Relaxed point defects in Y2Si2O7 (C2/m)

Each is one defect in a periodic cell, named by the atoms that it adds and removes. Nearby atoms may have rearranged, and its site needn't be the most stable one. Unless it was free, the lattice is the bulk crystal's, which may come from another functional.

One interstitial Se atom (O42SeSi12Y12, charge -2), loosely relaxed in r2SCAN:
67
Lattice="1.9284 0 -9.2661 0.9642 -8.9924 -4.633 -10.3257 -4.4962 0.007" pbc="T T T"
O -2.567 -10.32 -12.953
O -5.859 -12.078 -12.922
O 0.058 -9.003 -12.593
Si -2.884 -9.01 -12.023
O -7.841 -13.18 -11.706
O -4.436 -9.067 -11.521
Si 0.947 -8.901 -11.241
Si -6.023 -9.044 -11.136
O -1.985 -9.06 -10.67
O 1.353 -4.47 -10.576
O -6.332 -7.686 -10.277
O 0.552 -7.601 -10.33
O -2.958 -6.055 -10.307
O -6.369 -10.369 -10.248
Y -1.498 -7.367 -9.265
Y -8.377 -7.205 -9.27
Y -8.398 -10.676 -9.206
Y -4.933 -6.321 -9.154
Y -4.989 -11.771 -9.085
O -3.523 -7.869 -8.358
O -7.027 -5.747 -8.269
O -0.25 -5.749 -8.253
O -0.061 -3.079 -8.27
O -7.087 -12.23 -8.22
O -0.664 -9.001 -8.07
O -7.769 -8.918 -7.953
O -4.37 -4.545 -7.954
Se -2.894 -10.85 -7.658
Si -7.221 -4.387 -7.395
Si -0.436 -4.386 -7.37
O -5.435 -9.932 -7.295
Si -4.123 -8.827 -7.149
O -1.989 -4.069 -6.868
O -5.43 -7.75 -6.723
Si -0.055 -9 -6.579
Si -6.787 -8.92 -6.612
Si -3.591 -4.374 -6.555
O -6.459 -4.463 -5.968
O 0.376 -4.503 -5.978
O -3.203 -8.752 -5.79
O -4.043 -3.021 -5.785
O -0.394 -7.635 -5.736
O -0.145 -1.284 -5.737
O -7.236 -10.233 -5.63
O -7.476 -7.711 -5.607
O -3.703 -5.693 -5.619
Y -2.211 -1.914 -5.062
Y -5.838 -11.765 -4.759
Y -5.887 -6.323 -4.848
Y -9.257 -10.723 -4.701
Y -9.284 -7.309 -4.571
Y -2.448 -7.18 -4.515
O -1.062 -3.274 -3.663
O -4.541 -7.636 -3.584
O -7.889 -5.901 -3.6
O -0.89 -5.902 -3.578
O -8.769 -9.05 -3.263
O -5.385 -4.637 -3.281
Si -8.199 -4.594 -2.69
Si -1.35 -4.584 -2.734
O -2.935 -4.876 -2.378
O -9.729 -4.644 -2.13
Si -4.52 -4.705 -1.899
O -7.33 -4.571 -1.323
O -1.391 -1.295 -1.019
O -4.725 -3.485 -0.818
Y -3.437 -1.719 -0.172

One interstitial Se atom (O42SeSi12Y12), loosely relaxed in r2SCAN:
67
Lattice="1.9284 0 -9.2661 0.9642 -8.9924 -4.633 -10.3257 -4.4962 0.007" pbc="T T T"
O -5.862 -12.12 -12.902
O -2.502 -10.357 -12.878
O 0.027 -9.023 -12.554
Si -2.896 -9.018 -12.02
O -7.844 -13.255 -11.741
O -4.469 -9.08 -11.596
Si -6.044 -9.071 -11.159
Si 0.96 -8.925 -11.231
O -2.075 -9.038 -10.616
O 1.342 -4.478 -10.578
O -6.359 -10.388 -10.254
O -6.363 -7.713 -10.309
O 0.578 -7.624 -10.322
O -2.99 -6.059 -10.335
Y -1.459 -1.746 -9.365
Y -1.474 -7.328 -9.265
Y -8.38 -7.219 -9.273
Y -4.944 -6.298 -9.311
Y -4.964 -11.859 -9.243
Y -8.392 -10.708 -9.214
O -6.98 -5.815 -8.279
O -7.006 -12.18 -8.239
O -3.528 -7.714 -8.248
O -0.202 -5.767 -8.208
O -0.053 -3.101 -8.227
O -0.736 -8.96 -8.039
O -4.339 -4.626 -7.995
O -7.768 -8.955 -7.919
O -4.317 -10.263 -7.686
Si -7.223 -4.459 -7.415
Si -0.404 -4.414 -7.322
Si -4.037 -8.726 -7.112
O -1.975 -4.139 -6.813
Si -0.084 -8.954 -6.569
O -5.523 -8.25 -6.639
Si -3.593 -4.484 -6.584
Si -7.082 -8.821 -6.462
O -6.471 -4.548 -5.982
O 0.42 -4.486 -5.927
O -4.067 -3.096 -5.873
O -3.067 -8.841 -5.845
O -7.159 -10.228 -5.65
O -0.447 -7.619 -5.686
O -0.161 -1.307 -5.725
O -7.597 -7.555 -5.588
O -3.77 -5.793 -5.644
Y -2.234 -1.948 -5.313
Y -9.279 -10.773 -4.678
Y -5.926 -6.314 -4.726
Y -5.814 -11.797 -4.646
Y -2.437 -7.201 -4.492
Y -9.396 -7.262 -4.429
O -4.539 -7.677 -3.617
O -0.897 -5.887 -3.592
O -1.279 -3.245 -3.614
O -7.933 -5.866 -3.542
O -8.808 -9.069 -3.278
O -5.401 -4.646 -3.293
Se -3.575 -2.152 -3.002
Si -1.399 -4.619 -2.707
Si -8.214 -4.511 -2.685
O -2.955 -5 -2.329
O -9.754 -4.479 -2.163
Si -4.538 -4.704 -1.904
O -7.35 -4.5 -1.319
O -1.346 -1.283 -1.014
O -4.752 -3.455 -0.845

One interstitial Se atom (O42SeSi12Y12, charge +2), loosely relaxed in r2SCAN:
67
Lattice="1.9284 0 -9.2661 0.9642 -8.9924 -4.633 -10.3257 -4.4962 0.007" pbc="T T T"
O -6.043 -12.202 -12.89
O -2.884 -10.262 -12.889
O 0.083 -9.053 -12.584
Si -3 -8.909 -11.979
O -4.507 -8.652 -11.464
Si 0.896 -9.017 -11.177
Si -6.105 -8.908 -11.179
O -2.035 -9.145 -10.677
O 1.377 -4.51 -10.585
O -6.328 -10.298 -10.362
O -2.929 -5.833 -10.367
O 0.571 -7.714 -10.288
O -6.49 -7.598 -10.305
Y -4.945 -11.785 -9.438
Y -1.498 -7.254 -9.396
Y -4.966 -6.246 -9.364
Y -8.348 -10.744 -9.285
Y 1.904 -2.752 -9.246
O -3.691 -10.289 -8.383
O -6.863 -12.122 -8.333
O -3.527 -7.631 -8.277
O -6.959 -5.875 -8.281
O -0.083 -5.943 -8.269
O -0.023 -3.229 -8.189
O -7.846 -9.015 -7.96
O -0.949 -8.923 -7.993
O -4.347 -4.513 -8.011
Y -1.847 -2.063 -7.695
Si -3.953 -8.971 -7.491
Si -7.254 -4.562 -7.381
Si -0.315 -4.621 -7.379
O -8.823 -13.245 -7.081
O -1.941 -4.412 -7.083
O -5.45 -8.877 -6.918
O -8.809 -4.625 -6.849
Si -0.045 -8.82 -6.653
Si -7.051 -8.984 -6.552
Si -3.537 -4.55 -6.607
O -3.029 -9.178 -6.08
O -6.351 -4.557 -6.038
O 0.412 -4.58 -5.946
O -3.709 -3.117 -5.804
O -0.562 -1.438 -5.795
O -7.335 -10.336 -5.69
O -7.368 -7.648 -5.678
O -0.463 -7.569 -5.717
O -3.776 -5.872 -5.702
Y -5.985 -11.792 -4.728
Y -5.903 -6.258 -4.68
Y 0.964 -2.781 -4.671
Y -9.349 -10.742 -4.592
Y -2.43 -7.317 -4.608
Y -2.535 -1.778 -4.391
O -7.979 -5.81 -3.693
O -4.462 -7.631 -3.607
O -1.073 -5.906 -3.567
O -1.05 -3.208 -3.617
O -5.32 -4.491 -3.415
O -8.788 -8.971 -3.341
Si -8.203 -4.452 -2.826
Si -1.359 -4.541 -2.718
O -2.95 -4.502 -2.328
Si -4.55 -4.513 -1.996
O -7.407 -4.516 -1.419
Se -3.196 -1.826 -1.268
O -4.872 -3.117 -1.138
O -1.265 -1.203 -1.139

One interstitial Se atom (O42SeSi12Y12, charge +4), loosely relaxed in r2SCAN:
67
Lattice="1.9284 0 -9.2661 0.9642 -8.9924 -4.633 -10.3257 -4.4962 0.007" pbc="T T T"
O -5.753 -12.183 -13.011
O -2.666 -10.414 -12.922
O 0.093 -9.007 -12.533
Si -2.842 -9.106 -11.989
O -4.297 -8.923 -11.27
Si -5.948 -9.081 -11.17
Si -0.112 -8.831 -10.953
O -7.884 -12.501 -10.82
O -1.735 -9.282 -10.704
O -6.46 -7.592 -10.689
O 1.32 -4.499 -10.586
O 0.003 -7.39 -10.266
O -2.87 -5.881 -10.286
O -6.285 -10.269 -10.153
Y -4.907 -6.48 -9.599
Y 1.872 -6.213 -9.326
Y 1.941 -2.748 -9.346
Y -1.493 -1.792 -9.27
Y -4.984 -11.778 -9.242
Y -1.602 -6.996 -8.807
O -6.79 -5.906 -8.376
O -3.627 -10.393 -8.17
O -3.711 -7.725 -8.203
O -6.976 -11.996 -8.141
O 0.047 -5.777 -8.082
O -0.056 -3.071 -8.131
O -1.008 -9.018 -7.995
O -7.777 -8.889 -8.012
O -4.58 -4.573 -7.885
Si -6.255 -4.554 -7.688
Si -3.925 -9.046 -7.266
Si -0.365 -4.424 -7.286
O -2.036 -4.601 -7.195
O -5.457 -9.166 -6.702
Si -7.087 -8.982 -6.562
Si -0.184 -9.043 -6.596
Si -3.528 -4.536 -6.549
O -6.5 -4.633 -6.055
O -3.003 -9.017 -5.936
Se -8.605 -5.094 -5.939
O -7.506 -10.361 -5.8
O 0.293 -4.45 -5.812
O -0.479 -7.687 -5.747
O -3.825 -5.892 -5.698
O -3.869 -3.214 -5.674
O -7.349 -7.675 -5.59
O -0.15 -1.003 -5.512
Y -5.867 -11.602 -5.041
Y -9.334 -10.91 -4.652
Y -5.735 -6.39 -4.671
Y -2.399 -7.286 -4.607
Y -9.343 -7.542 -4.328
Y -2.609 -1.897 -4.347
O -8.14 -5.508 -4.1
O -0.977 -5.897 -3.591
O -1.059 -3.214 -3.563
O -4.43 -7.74 -3.534
O -8.545 -9.281 -3.355
O -5.437 -4.637 -3.351
Si -8.335 -4.377 -2.778
Si -1.398 -4.592 -2.724
O -3.003 -4.55 -2.519
O 0.444 -0.051 -2.378
Si -4.537 -4.585 -1.984
O -7.427 -4.63 -1.479
O -4.793 -3.215 -1.124
O -1.449 -1.39 -1.093

One interstitial Se atom (O42SeSi12Y12, charge -1, atomic moments summing to 0.8 μB), loosely relaxed in r2SCAN:
67
Lattice="1.9284 0 -9.2661 0.9642 -8.9924 -4.633 -10.3257 -4.4962 0.007" pbc="T T T"
O -5.852 -12.078 -12.93
O -2.561 -10.329 -12.935
O 0.058 -8.977 -12.571
Si -2.889 -9.016 -12.011
O -7.839 -13.16 -11.69
O -4.439 -9.075 -11.507
Si 0.955 -8.902 -11.222
Si -6.029 -9.043 -11.137
O -1.991 -9.089 -10.653
O 1.35 -4.471 -10.573
O -6.34 -7.679 -10.285
O 0.546 -7.638 -10.265
O -2.948 -6.02 -10.296
O -6.38 -10.365 -10.245
Y -1.489 -1.698 -9.361
Y -1.519 -7.391 -9.259
Y -8.363 -7.23 -9.243
Y -4.948 -6.309 -9.174
Y 1.916 -6.177 -9.211
Y -4.997 -11.737 -9.118
O -3.542 -7.889 -8.361
O -7.023 -5.744 -8.26
O -0.063 -3.094 -8.263
O -7.06 -12.212 -8.24
O -0.291 -5.76 -8.237
O -0.827 -9.13 -8.018
O -4.334 -4.529 -7.987
O -7.747 -8.942 -7.945
Se -2.721 -10.798 -7.605
Si -7.221 -4.378 -7.395
Si -0.443 -4.393 -7.355
O -5.368 -9.955 -7.275
Si -4.152 -8.774 -7.114
O -1.993 -4.016 -6.83
O -5.453 -7.746 -6.716
Si -0.079 -9.021 -6.567
Si -6.796 -8.929 -6.594
Si -3.604 -4.379 -6.563
O 0.374 -4.507 -5.969
O -6.451 -4.443 -5.969
O -3.205 -8.751 -5.782
O -0.405 -7.636 -5.764
O -4.068 -3.04 -5.766
O -0.133 -1.307 -5.754
O -7.234 -10.247 -5.637
O -7.478 -7.725 -5.592
O -3.71 -5.708 -5.648
Y -2.178 -1.999 -5.181
Y -5.832 -11.75 -4.784
Y -5.892 -6.318 -4.847
Y -9.262 -10.73 -4.701
Y -9.276 -7.314 -4.549
Y -2.457 -7.166 -4.504
O -1.064 -3.282 -3.678
O -4.547 -7.634 -3.564
O -7.866 -5.885 -3.618
O -0.88 -5.918 -3.568
O -8.772 -9.059 -3.264
O -5.35 -4.578 -3.307
Si -8.209 -4.578 -2.722
Si -1.336 -4.589 -2.738
O -2.926 -4.886 -2.403
O -9.779 -4.622 -2.271
Si -4.501 -4.705 -1.925
O -7.376 -4.564 -1.333
O -1.359 -1.289 -0.96
O -4.708 -3.404 -0.94

One interstitial Se atom (O42SeSi12Y12, charge +1, atomic moments summing to 0.7 μB), loosely relaxed in r2SCAN:
67
Lattice="1.9284 0 -9.2661 0.9642 -8.9924 -4.633 -10.3257 -4.4962 0.007" pbc="T T T"
O -5.977 -12.206 -12.903
O -2.872 -10.275 -12.889
O 0.117 -9.026 -12.574
Si -3.01 -8.923 -11.979
O -4.517 -8.72 -11.444
Si 0.906 -8.987 -11.156
Si -6.116 -8.927 -11.168
O -2.028 -9.142 -10.689
O 1.323 -4.521 -10.579
O -6.371 -10.314 -10.359
O -3.009 -5.902 -10.401
O 0.552 -7.694 -10.268
O -6.504 -7.614 -10.299
Y -4.931 -11.738 -9.401
Y -1.532 -7.248 -9.409
Y -8.375 -10.754 -9.262
Y -5 -6.251 -9.345
Y 1.884 -2.768 -9.246
O -3.552 -7.611 -8.381
O -6.849 -12.108 -8.33
O -3.701 -10.242 -8.316
O -6.993 -5.875 -8.251
O -0.137 -5.905 -8.264
O -7.869 -9.039 -7.951
O -0.944 -8.901 -8.011
O -4.337 -4.494 -8.011
O 0.054 -3.199 -8.043
Y -1.791 -2.009 -7.768
Si -3.922 -8.881 -7.431
Si -7.242 -4.537 -7.371
Si -0.325 -4.611 -7.324
O -8.831 -13.181 -7.139
O -1.947 -4.334 -7.053
O -5.48 -8.788 -6.972
O -8.794 -4.529 -6.832
Si -0.048 -8.811 -6.667
Si -7.047 -8.97 -6.56
Si -3.551 -4.501 -6.592
O -3.046 -8.841 -6.08
O -6.342 -4.527 -6.028
O 0.4 -4.63 -5.895
O -3.759 -3.09 -5.769
O -0.54 -1.411 -5.781
O -7.291 -10.325 -5.687
O -7.409 -7.644 -5.679
O -0.425 -7.574 -5.706
O -3.783 -5.823 -5.693
Y -5.927 -11.794 -4.771
Y -5.907 -6.263 -4.714
Y 0.931 -2.802 -4.663
Y -9.318 -10.777 -4.574
Y -2.447 -7.32 -4.633
Y -2.563 -1.753 -4.37
O -8.004 -5.804 -3.71
O -4.505 -7.633 -3.602
O -0.97 -5.967 -3.557
O -1.115 -3.276 -3.643
O -5.353 -4.505 -3.43
O -8.791 -8.968 -3.332
Si -8.215 -4.443 -2.842
Si -1.371 -4.621 -2.739
O -2.973 -4.81 -2.426
Si -4.548 -4.614 -2.035
O -7.44 -4.523 -1.424
Se -3.029 -2.07 -1.291
O -1.162 -1.222 -1.189
O -4.785 -3.234 -1.145

One interstitial Se atom (O42SeSi12Y12, charge +3, atomic moments summing to 0.8 μB), loosely relaxed in r2SCAN:
67
Lattice="1.9284 0 -9.2661 0.9642 -8.9924 -4.633 -10.3257 -4.4962 0.007" pbc="T T T"
O -5.707 -12.113 -12.984
O -2.658 -10.382 -12.887
O -0.028 -8.964 -12.556
Si -2.87 -9.067 -11.977
O -4.338 -8.905 -11.288
O 2.311 -7.937 -11.227
Si -5.987 -9.075 -11.147
Si -0.167 -8.823 -10.968
O -1.799 -9.192 -10.666
O 1.353 -4.526 -10.584
O -6.453 -7.687 -10.44
O -2.808 -5.84 -10.285
O -6.3 -10.365 -10.238
O 0 -7.404 -10.247
Y -4.895 -6.432 -9.625
Y 1.885 -6.3 -9.358
Y -4.976 -11.793 -9.251
Y -8.372 -7.265 -9.292
Y -1.484 -1.762 -9.252
Y -1.601 -7.025 -8.79
O -6.765 -5.86 -8.418
O -7.003 -12.232 -8.288
O -3.594 -10.385 -8.215
O -3.739 -7.717 -8.203
O 0.06 -5.816 -8.099
O -0.104 -3.121 -8.139
O -7.787 -8.976 -8.046
O -0.967 -9.02 -7.946
O -4.569 -4.558 -7.879
Si -6.235 -4.517 -7.718
Si -3.938 -9.063 -7.295
Si -0.37 -4.479 -7.287
O -2.041 -4.723 -7.169
O -5.471 -9.301 -6.751
Si -0.12 -9.052 -6.553
Si -7.097 -9.019 -6.6
Si -3.54 -4.561 -6.537
Se -8.633 -5.002 -6.231
O -6.55 -4.599 -6.095
O -3.029 -9.013 -5.958
O -7.551 -10.358 -5.795
O 0.293 -4.467 -5.823
O -7.326 -7.663 -5.711
O -0.436 -7.695 -5.702
O -3.898 -5.884 -5.668
O -3.822 -3.217 -5.675
O -0.27 -1.053 -5.614
Y -5.871 -11.522 -5.035
Y -2.438 -7.269 -4.651
Y -9.347 -10.86 -4.574
Y -5.86 -6.365 -4.596
Y -9.304 -7.389 -4.455
Y -2.552 -1.877 -4.365
O -7.858 -5.911 -3.559
O -1.058 -5.847 -3.62
O -0.98 -3.161 -3.554
O -4.476 -7.708 -3.538
O -8.603 -9.141 -3.34
O -5.37 -4.568 -3.326
Si -8.249 -4.548 -2.725
Si -1.362 -4.53 -2.725
O -2.957 -4.378 -2.469
O -9.828 -4.634 -2.321
Si -4.493 -4.516 -1.953
O -7.382 -4.494 -1.354
O -4.789 -3.167 -1.079
O -1.438 -1.386 -1.039
